Relaxed structures: amorphous B80Si15H5 at 1.850 g/cm³

A learned potential made each cell by melting and quenching, and DFT then relaxed it at 0 K.

A cell of the glass, at a fixed density (B83H5Si16), relaxed in r2SCAN+rVV10:
104
Lattice="10.6654 0 0 0 10.6654 0 0 0 10.6654" pbc="T T T"
B 3.182 2.99 0.032
B 2.639 5.821 0.162
B 3.403 7.358 0.236
H 7.052 5.695 0.412
B 1.432 2.621 0.499
B 0.9 5.46 0.476
H 0.084 6.333 0.573
Si 2.789 9.881 0.785
B 3.633 4.482 0.962
Si 1.095 0.792 1.246
Si 4.363 1.564 1.533
B 0.73 4.056 1.525
B 6.851 5.197 1.481
B 6.665 3.485 1.631
B 2.455 3.392 1.668
B 2.122 5.165 1.818
B 5.127 4.437 1.932
Si 4.245 7.278 2.083
B 2.939 0.309 2.424
B 8.061 4.291 2.484
B 2.406 1.878 2.594
Si 9.961 1.013 2.746
B 10.148 4.181 2.712
B 5.682 5.928 2.652
B 5.611 2.654 2.77
B 7.397 5.916 2.962
B 9.14 2.855 3.152
B 7.4 2.971 3.328
B 7.411 9.445 3.316
B 2.165 6.085 3.391
B 8.874 10.202 3.449
Si 8.29 7.605 3.493
B 3.16 7.568 3.7
B 10.245 7.033 3.849
B 4.807 4.907 3.868
B 1.354 7.695 3.928
B 10.481 8.698 3.947
B 10.058 5.412 4.133
B 2.71 0.85 4.19
B 1.895 2.299 4.173
B 7.557 4.598 4.238
B 6.3 5.743 4.339
B 10.332 10.31 4.306
B 4.782 3.134 4.363
B 10.078 3.711 4.401
B 3.604 5.954 4.426
B 6.16 9.826 4.352
B 6.251 2.298 4.466
B 0.855 6.241 4.728
B 0.841 0.96 4.792
B 8.525 3.102 4.933
B 7.833 10.214 4.919
B 2.183 5.207 5.013
B 7.253 8.507 5.018
B 2.434 8.624 5.026
B 0.578 2.808 5.125
B 5.953 4.152 5.062
B 3.471 2.377 5.202
B 6.488 0.725 5.274
B 2.094 3.586 5.306
B 8.921 4.752 5.263
B 3.921 7.495 5.294
B 2.186 10.273 5.397
B 6.153 7.019 5.499
B 5.456 8.611 5.511
B 3.623 0.529 5.63
B 5.088 10.376 5.643
B 1.072 7.742 5.729
B 3.254 6.074 6.218
Si 10.281 9.106 6.18
B 8.258 9.216 6.345
B 0.771 0.102 6.379
B 1.515 6.242 6.397
B 7.766 0.261 6.507
B 0.23 1.724 6.592
B 2.686 7.691 6.581
Si 8.824 1.931 6.655
B 1.066 3.3 6.738
B 2.878 3.2 6.788
B 6.835 8.159 6.76
B 2.633 0.079 7.047
B 6.089 0.294 7.039
Si 6.069 4.641 7.017
B 7.027 6.443 7.004
B 3.374 1.622 7.096
B 5.398 9.328 7.146
Si 8.737 5.269 7.291
Si 3.835 4.727 7.726
Si 0.552 5.087 7.705
B 7.153 9.678 7.662
B 1.848 2.23 7.874
Si 3.43 9.049 7.967
Si 4.891 1.339 8.321
Si 7.609 3.262 8.251
H 7.46 9.644 8.814
B 1.839 3.089 9.506
B 1.457 4.915 9.532
B 3.172 4.488 9.683
B 3.594 8.761 10.003
H 9.954 3.625 10.067
B 4.683 1.926 10.228
Si 6.481 2.792 10.389
B 0.41 3.834 10.443
H 4.596 9.363 10.437

A cell of the glass, at a fixed density (B81H5Si15), relaxed in r2SCAN+rVV10:
101
Lattice="10.5331 0 0 0 10.5331 0 0 0 10.5331" pbc="T T T"
B 10.153 4.737 0.257
B 1.317 5.185 0.409
Si 9.649 7.032 0.383
B 6.262 3.498 0.473
B 9.814 1.985 0.573
B 8.575 5.414 0.569
B 2.964 2.987 0.746
Si 9.851 0.053 0.934
B 8.286 1.46 0.873
B 4.569 3.639 0.888
H 5.082 1.271 1.095
B 10.448 3.362 1.295
B 5.434 2.31 1.639
B 7.154 2.489 1.602
B 7.521 4.375 1.727
B 9.326 4.576 1.889
B 1.356 6.021 1.927
H 2.309 8.513 1.964
B 8.821 2.862 2.112
B 0.012 7.157 2.179
Si 1.676 2.931 2.263
Si 4.635 5.176 2.309
B 1.688 7.705 2.583
B 6.6 5.201 3.016
B 10.182 5.581 2.974
B 1.56 4.785 3.206
B 2.534 6.3 3.182
Si 10.015 10.136 3.167
B 0.298 8.343 3.512
B 9.489 7.19 3.612
B 8.971 2.452 3.796
B 1.621 1.657 3.884
B 3.333 4.892 3.859
Si 7.412 6.875 3.939
Si 5.584 1.746 3.95
B 9.075 0.788 4.439
Si 5.19 4.012 4.36
B 0.333 4.782 4.442
B 1.697 7.585 4.479
B 0.039 1.806 4.551
B 7.552 1.722 4.736
B 2.002 5.51 4.703
B 7.022 4.899 4.844
B 9.741 6.013 4.841
B 10.005 3.429 4.93
B 8.144 3.442 5.083
B 10.439 7.644 5.067
Si 3.172 0.892 5.16
B 3.552 4.966 5.679
B 0.757 6.137 5.65
B 8.393 5.59 5.805
B 6.865 6.412 5.831
Si 2.67 8.848 5.837
B 10.077 0.872 5.902
B 8.304 0.606 6.058
B 5.511 5.26 6.14
B 0.085 2.474 6.27
B 7.666 2.349 6.428
B 9.152 3.408 6.524
B 10.154 8.508 6.514
B 2.178 5.551 6.637
Si 4.003 6.864 6.654
B 0.027 10.172 6.842
B 2.964 3.814 6.98
B 8.826 9.675 7.05
B 3.009 1.993 7.079
B 9.159 1.748 7.166
B 1.416 2.794 7.255
B 7.925 6.559 7.269
B 1.206 9.034 7.312
B 0.745 5.969 7.449
Si 6.191 3.342 7.487
Si 9.386 5.054 7.692
B 8.964 7.947 7.701
B 0.28 7.601 7.912
B 4.267 3.044 7.961
B 1.7 4.477 8.042
B 4.656 5.813 8.191
B 9.605 0.241 8.272
B 1.807 1.459 8.434
B 0.857 10.497 8.388
B 3.555 4.577 8.572
Si 6.558 5.781 8.625
B 3.559 1.654 8.762
B 8.642 9.348 8.792
B 1.046 3.046 8.967
H 4.22 0.724 9.104
B 1.015 8.81 9.069
B 7.201 3.371 9.347
B 9.868 8.133 9.288
H 7.606 9.441 9.384
B 8.853 4.283 9.55
B 10.2 9.841 9.636
B 8.699 2.357 9.708
B 3.789 3.3 9.737
B 2.22 4.273 9.726
H 1.889 8.447 9.804
B 2.361 2.345 9.863
B 10.213 3.162 9.936
Si 6.718 1.456 10.103
B 7.225 4.852 10.278

A cell of the glass, at a fixed density (B81H5Si15), relaxed in r2SCAN+rVV10:
101
Lattice="10.5331 0 0 0 10.5331 0 0 0 10.5331" pbc="T T T"
B 4.36 6.881 0.046
B 7.099 1.721 0.097
B 0.086 2.772 0.059
B 7.192 0.043 0.333
B 5.505 0.711 0.271
B 2.837 1.66 0.281
B 9.709 4.184 0.277
B 2.626 7.117 0.277
B 9.897 1.165 0.448
B 0.086 5.646 0.419
B 0.425 10.332 0.547
B 2.141 0.092 0.572
B 6.92 5.377 0.619
B 7.481 7.067 0.624
B 2.685 4.309 0.737
B 4.908 5.419 0.884
B 9.355 6.948 0.934
B 5.788 2.501 1.003
B 6.122 8.086 1.046
B 1.095 1.643 1.102
B 8.16 4.229 1.135
B 1.639 5.669 1.107
B 8.341 1.062 1.216
B 4.261 1.596 1.243
B 6.021 9.76 1.358
B 7.551 2.653 1.544
B 9.552 5.183 1.697
B 4.959 7.086 1.674
B 1.718 7.243 1.797
Si 0.138 8.714 1.79
B 2.999 9.692 1.77
B 4.527 10.45 1.76
B 3.374 7.945 1.93
B 8.019 5.965 1.964
B 7.517 10.241 2.081
B 3.976 4.215 2.253
B 2.228 4.444 2.384
B 4.778 2.665 2.499
Si 8.486 8.419 2.674
B 4.864 5.532 2.762
B 1.996 8.693 2.81
Si 1.186 2.664 2.917
B 6.484 2.876 2.869
B 7.576 1.424 2.964
B 1.544 5.92 3.001
B 4.333 1.069 3.077
B 5.851 10.415 3.05
B 4.214 7.058 3.235
Si 10.5 4.684 3.388
B 2.496 7.261 3.469
B 7.75 6.73 3.554
B 5.545 4.089 3.653
B 3.144 5.554 3.703
H 8.419 1.456 3.812
B 5.899 1.547 3.9
H 5.814 9.571 3.9
Si 2.916 2.057 4.332
Si 5.854 6.667 4.311
Si 8.933 5.689 4.775
B 4.938 4.033 5.338
B 3.413 5.009 5.373
B 5.921 1.556 5.681
B 5.019 5.706 5.913
B 3.389 3.285 5.964
B 7.54 3.822 6.757
B 5.944 4.459 6.818
B 3.465 6.074 6.826
H 2.964 7.165 6.817
B 4.91 2.958 6.852
B 2.488 4.564 6.943
Si 9.071 5.123 6.964
B 6.964 2.325 7.059
B 5.609 1.279 7.208
H 1.076 0.73 7.32
B 5.008 5.812 7.633
B 3.438 3.262 7.849
Si 0.619 4.337 7.751
B 4.996 4.108 8.258
B 3.531 5.069 8.376
B 1.12 0.964 8.492
B 8.766 6.046 8.762
Si 4.657 0.542 8.888
Si 7.954 2.605 8.929
B 2.525 2.191 8.982
B 0.847 2.757 8.97
Si 5.636 7.173 9.007
H 9.447 9.95 9.003
B 9.915 1.854 9.301
B 2.736 0.475 9.412
B 10.196 5.218 9.357
B 10.227 0.173 9.497
B 7.303 6.223 9.635
B 1.328 10.04 9.589
Si 1.23 8.07 9.725
B 8.118 4.577 9.817
B 10.104 6.905 9.779
B 8.524 7.463 9.805
Si 7.198 8.893 9.772
Si 5.857 3.848 10.078
B 3.374 5.523 10.123
B 1.855 3.014 10.463

A cell of the glass, at a fixed density (B83H5Si16), relaxed in r2SCAN+rVV10:
104
Lattice="10.6654 0 0 0 10.6654 0 0 0 10.6654" pbc="T T T"
B 5.621 5.827 0.069
Si 2.355 6.35 0.174
B 5.684 10.492 0.18
B 5.173 4.035 0.342
H 8.808 3.254 0.398
B 6.885 4.643 0.399
B 6.939 0.988 0.451
B 8.612 4.448 0.462
B 4.003 2.329 0.816
B 7.368 9.978 0.755
B 9.92 5.406 0.928
B 4.172 5.405 1.004
B 6.913 6.433 1.046
B 5.198 1.129 1.232
B 6.063 9.003 1.186
B 0.407 6.503 1.26
Si 4.157 8.299 1.485
B 8.011 0.585 1.815
H 9.203 0.659 1.753
B 5.104 10.145 1.804
B 4.45 3.819 1.876
B 7.614 4.87 1.919
B 5.233 6.544 1.888
B 6.684 1.84 1.986
B 6.344 3.529 2.018
B 9.244 4.223 2.097
Si 2.58 2.722 2.181
H 9.351 3.116 2.502
B 1.444 6.1 2.537
B 6.911 9.873 2.594
B 10.612 5.194 2.675
B 4.17 5.308 2.798
B 6.875 6.404 2.767
B 5.581 0.643 2.94
B 0.017 7.054 2.852
B 1.538 4.375 2.972
B 7.238 0.798 3.353
B 5.242 3.975 3.391
B 6.948 4.596 3.447
B 2.695 5.65 3.574
B 5.593 5.671 3.736
Si 7.464 8.203 3.677
Si 3.436 8.495 3.841
H 0.549 9.455 3.801
B 3.067 1.842 3.929
B 1.811 7.24 3.944
B 9.38 7.686 3.98
H 10.658 2.953 4.133
B 0.326 8.32 4.105
B 0.231 4.128 4.166
B 4.618 1.053 4.276
B 4.588 2.823 4.475
Si 2.878 0.008 4.718
B 1.965 4.504 4.696
B 2.956 3.137 5.041
Si 7.867 3.991 5.236
Si 7.421 1.612 5.256
B 9.729 4.918 5.279
B 2.32 6.145 5.337
B 5.495 6.18 5.334
B 8.928 6.535 5.339
B 4.675 7.796 5.45
B 10.088 7.932 5.544
B 1.107 7.524 5.622
B 6.493 8.188 5.578
B 5.407 1.795 5.696
B 0.733 4.865 5.84
B 4.602 0.214 5.861
B 7.29 6.627 5.97
B 4.325 3.251 6.168
B 1.739 3.542 6.159
B 10.378 6.238 6.237
B 3.87 6.385 6.235
B 5.182 9.297 6.288
B 6.6 5.148 6.387
B 2.739 2.302 6.562
B 4.845 4.894 6.586
B 2.835 0.586 6.858
Si 2.179 8.734 6.926
B 4.316 1.664 7.086
B 4 8.056 7.067
Si 9.282 8.978 7.127
Si 7.87 0.268 7.217
B 7.428 7.815 7.163
B 6.656 9.296 7.229
B 7.125 6.292 7.878
Si 9.145 6.727 7.904
B 5.902 5.055 8.005
B 4.26 5.893 8.03
B 5.1 9.162 8.081
B 2.12 10.311 8.136
B 3.75 10.66 8.372
B 6.414 8.019 8.729
B 4.689 1.615 8.755
B 4.507 7.682 8.868
Si 6.893 1.317 9.132
Si 6.061 3.45 9.135
B 5.617 6.379 9.102
Si 3.163 4.71 9.32
B 5.114 10.655 9.281
B 2.559 9.478 9.407
B 4.175 2.968 9.863
B 3.277 8.171 10.206
Si 7.406 8.143 10.557

A cell of the glass, at a fixed density (B84H6Si15), relaxed in r2SCAN+rVV10:
105
Lattice="10.6225 0 0 0 10.6225 0 0 0 10.6225" pbc="T T T"
Si 5.312 2.097 0.019
B 0.747 1.32 0.315
B 3.835 7.05 0.356
H 2.788 10.495 0.395
B 2.293 3.799 0.577
B 8.624 2.055 0.685
B 8.014 5.488 0.714
B 2.405 0.932 0.79
B 3.454 2.33 0.766
Si 10.505 7.301 0.805
B 4.851 5.649 0.972
B 5.395 7.286 1.005
B 10.175 2.347 1.087
B 6.574 6.068 1.388
B 0.048 3.922 1.496
Si 6.949 1.63 1.649
B 9.641 5.326 1.583
Si 2.083 7.547 1.909
B 1.307 1.031 2.181
B 3.079 3.346 2.195
B 4.127 6.827 2.157
B 3.14 1.553 2.345
B 1.522 4.077 2.465
B 6.043 7.326 2.512
B 0.231 2.533 2.713
B 10.544 6.402 2.741
Si 9.664 8.691 2.661
B 6.056 0.089 2.778
Si 4.427 4.721 2.871
Si 1.19 9.721 2.964
Si 7.238 9.21 3.083
B 1.872 2.425 3.234
B 9.025 5.649 3.221
B 4.489 0.805 3.252
B 1.438 5.678 3.34
B 6.693 5.964 3.322
B 7.036 2.907 3.431
B 6.093 1.513 3.674
B 3.328 6.493 3.694
Si 9.125 2.661 3.88
B 6.13 4.384 3.972
B 9.534 7.177 3.966
B 6.587 7.541 4.074
B 7.784 4.877 4.158
B 2.613 5.153 4.417
B 10.598 5.851 4.447
B 8.013 6.674 4.486
B 9.377 4.422 4.643
B 3.717 0.056 4.666
B 6.696 0.198 4.7
B 2.212 9.753 4.721
B 4.808 1.465 4.86
B 7.353 1.761 4.939
B 4.035 9.072 5.111
Si 2.113 2.428 5.243
B 3.803 7.331 5.228
B 5.47 8.019 5.245
B 5.828 4.091 5.71
B 2.844 4.191 5.735
B 9.561 6.799 5.656
B 2.522 0.547 5.798
B 8.34 5.315 5.802
B 5.679 9.773 5.758
B 10.063 5.203 5.996
B 2.73 8.549 6.02
B 5.098 2.479 6.226
B 6.855 2.684 6.325
H 0.293 9.79 6.347
H 9.729 7.699 6.417
B 1.484 9.812 6.353
B 3.986 10.149 6.474
B 5.021 6.941 6.649
B 4.356 4.045 6.652
B 7.197 4.471 6.789
B 6.129 8.345 6.874
B 5.61 5.338 7.029
B 3.305 7.213 6.998
B 1.544 3.507 7.084
H 7.276 8.113 7.094
B 0.189 4.436 7.25
Si 2.698 5.262 7.412
B 2.544 0.076 7.528
B 5.351 9.73 7.528
B 5.918 1.897 7.747
B 2.267 8.891 7.717
B 4.379 2.749 7.859
B 7.214 3.053 7.998
B 4.715 8.089 8.105
Si 2.518 2.067 8.282
B 3.785 9.754 8.269
B 4.726 4.488 8.392
B 6.673 4.714 8.481
H 1.513 8.351 8.466
B 5.665 0.452 8.675
B 5.714 3.153 8.968
Si 10.237 4.464 9.19
B 4.991 9.882 9.532
Si 8.384 3.032 9.572
B 8.008 5.113 9.693
B 4.698 8.242 9.862
B 2.091 2.275 10.247
Si 3.549 5.107 10.159
H 0.275 0.419 10.303
B 9.42 5.867 10.467
B 0.622 3.169 10.566

A cell of the glass, at a fixed density (B83H5Si16), relaxed in r2SCAN+rVV10:
104
Lattice="10.6654 0 0 0 10.6654 0 0 0 10.6654" pbc="T T T"
B 5.584 3.329 0.239
B 7.482 0.93 0.336
B 3.768 3.258 0.34
B 3.18 1.428 0.457
B 9.014 9.057 0.47
Si 0.478 3.424 0.554
B 6.075 1.723 0.889
B 8.767 1.82 0.993
B 10.444 10.02 0.964
B 4.695 0.66 1.101
B 10.392 1.101 1.152
B 2.259 8.325 1.347
B 8.654 10.655 1.409
B 4.835 4.24 1.497
B 4.014 5.653 1.517
B 1.423 6.689 1.457
Si 5.201 9.376 1.815
B 3.113 0.579 1.954
B 6.169 3.19 1.961
B 3.167 6.994 1.993
Si 8.833 7.83 2.077
B 0.731 9.135 2.108
B 2.431 2.189 2.245
B 3.242 3.947 2.159
B 0.714 2.05 2.293
B 2.408 9.74 2.348
B 5.468 1.604 2.534
B 2.455 5.507 2.501
B 0.038 7.321 2.542
Si 8.165 2.972 2.591
B 3.607 8.489 2.599
Si 10.341 4.065 2.692
B 4.669 3.093 2.871
B 0.77 5.807 2.913
B 8.12 10.408 3.053
B 6.422 9.708 3.285
B 3.72 1.512 3.38
B 6.468 0.743 3.543
B 3.116 3.038 3.628
B 7.732 8.622 3.617
B 1.292 9.803 3.65
B 0.071 8.572 3.768
B 0.917 2.745 3.851
B 7.964 1.488 4.005
B 2.846 9.246 4.049
Si 0.388 0.804 4.183
B 1.995 5.863 4.214
B 0.532 6.933 4.325
B 9.204 9.253 4.282
B 9.189 0.345 4.385
H 5.838 6.38 4.546
Si 3.406 7.379 4.48
B 6.33 8.739 4.738
B 5.742 10.407 4.805
Si 3.756 0.111 4.92
B 1.459 8.584 4.96
Si 2.08 3.925 5.066
H 10.361 6.535 5.084
B 6.831 0.934 5.188
B 5.332 7.303 5.152
B 7.98 8.56 5.435
B 0.742 2.339 5.652
B 8.363 1.057 5.759
B 8.974 9.986 5.886
H 8.16 5.986 6.022
B 7.015 10.102 6.136
B 0.831 0.549 6.288
B 7.875 7.065 6.426
B 6.246 7.874 6.456
B 1.279 9.387 6.517
B 2.507 0.144 6.561
Si 9.875 1.778 6.925
B 1.841 1.733 7.03
B 10.274 10.155 7.013
B 6.075 9.266 7.485
B 2.726 9.516 7.686
Si 7.849 8.094 8.003
B 4.34 9.03 8.032
B 6.634 0.192 8.084
B 2.959 0.615 8.22
Si 4.905 1.038 8.643
B 1.982 2.164 8.598
Si 1.076 8.444 8.739
B 9.79 10.416 8.664
B 9.575 1.41 8.908
B 5.54 9.712 9.007
B 7.99 0.418 9.147
B 2.421 9.923 9.45
H 7.827 3.071 9.547
B 8.631 9.303 9.453
B 2.068 0.906 9.84
Si 2.255 3.858 9.763
B 4.483 8.616 9.774
B 8.356 2.087 9.937
B 10.307 9.338 9.922
Si 1.69 6.318 9.998
B 0.27 0.469 10.062
H 6.151 3.956 10.074
Si 3.956 6.815 10.365
B 4.734 1.862 10.461
B 9.971 2.116 10.461
B 2.831 8.649 10.455
B 7.507 9.949 10.604
B 5.884 9.326 10.658
